Relaxed crystal structures

CuAl2 (I4/mcm), relaxed in r2SCAN+rVV10:
{"group": "I4/mcm", "cell": {"a": 5.986, "c": 4.793}, "sites": [["Al", "8h", 0.1593, 0.6593, 0], ["Cu", "4a", 0, 0, 0.25]]}

CuAl2 (I4/mcm), relaxed in LDA:
{"group": "I4/mcm", "cell": {"a": 5.936, "c": 4.781}, "sites": [["Al", "8h", 0.1595, 0.6595, 0], ["Cu", "4a", 0, 0, 0.25]]}

CuBe2 (Fd-3m), relaxed in r2SCAN+rVV10:
{"group": "Fd-3m", "origin": 2, "cell": {"a": 5.951}, "sites": [["Cu", "8a", 0.125, 0.125, 0.125], ["Be", "16d", 0.5, 0.5, 0.5]]}

CuGa2 (P4/mmm), relaxed in r2SCAN+rVV10:
{"group": "P4/mmm", "cell": {"a": 2.8, "c": 5.734}, "sites": [["Cu", "1a", 0, 0, 0], ["Ga", "2h", 0.5, 0.5, 0.2837]]}

CuGa2 (Fm-3m), relaxed in r2SCAN+rVV10:
{"group": "Fm-3m", "cell": {"a": 5.724}, "sites": [["Cu", "4a", 0, 0, 0], ["Ga", "8c", 0.25, 0.25, 0.25]]}

CuZn2 (P-3m1), relaxed in r2SCAN+rVV10:
{"group": "P-3m1", "cell": {"a": 4.144, "c": 2.564}, "sites": [["Cu", "1a", 0, 0, 0], ["Zn", "2d", "1/3", "2/3", 0.3324]]}

CuZn2 (Cmcm), relaxed in r2SCAN+rVV10:
{"group": "Cmcm", "cell": {"a": 7.956, "b": 4.523, "c": 4.242}, "sites": [["Cu", "4c", 0, 0.1696, 0.25], ["Zn", "8g", 0.3367, 0.1754, 0.25]]}

CuZn2 (P21/m), relaxed in r2SCAN+rVV10:
{"group": "P2_1/m", "cell": {"a": 7.967, "b": 4.231, "c": 4.529, "beta": 89.94}, "sites": [["Cu", "2e", -0.0011, 0.25, 0.1704], ["Cu", "2e", 0.6684, 0.25, 0.1707], ["Zn", "2e", 0.3326, 0.25, 0.1603], ["Zn", "2e", 0.1626, 0.25, 0.6742], ["Zn", "2e", 0.5007, 0.25, 0.6689], ["Zn", "2e", 0.8366, 0.25, 0.6755]]}

CuAl2 (Cmce), relaxed in r2SCAN+rVV10:
{"group": "Cmce", "cell": {"a": 11.042, "b": 5.736, "c": 5.763}, "sites": [["Cu", "8d", 0.1192, 0, 0], ["Al", "8f", 0, 0.3173, 0.1834], ["Al", "8e", 0.25, 0.2472, 0.25]]}

CuAl2 (P4/mmm), relaxed in r2SCAN+rVV10:
{"group": "P4/mmm", "cell": {"a": 2.814, "c": 5.778}, "sites": [["Cu", "1a", 0, 0, 0], ["Al", "2h", 0.5, 0.5, 0.2755]]}
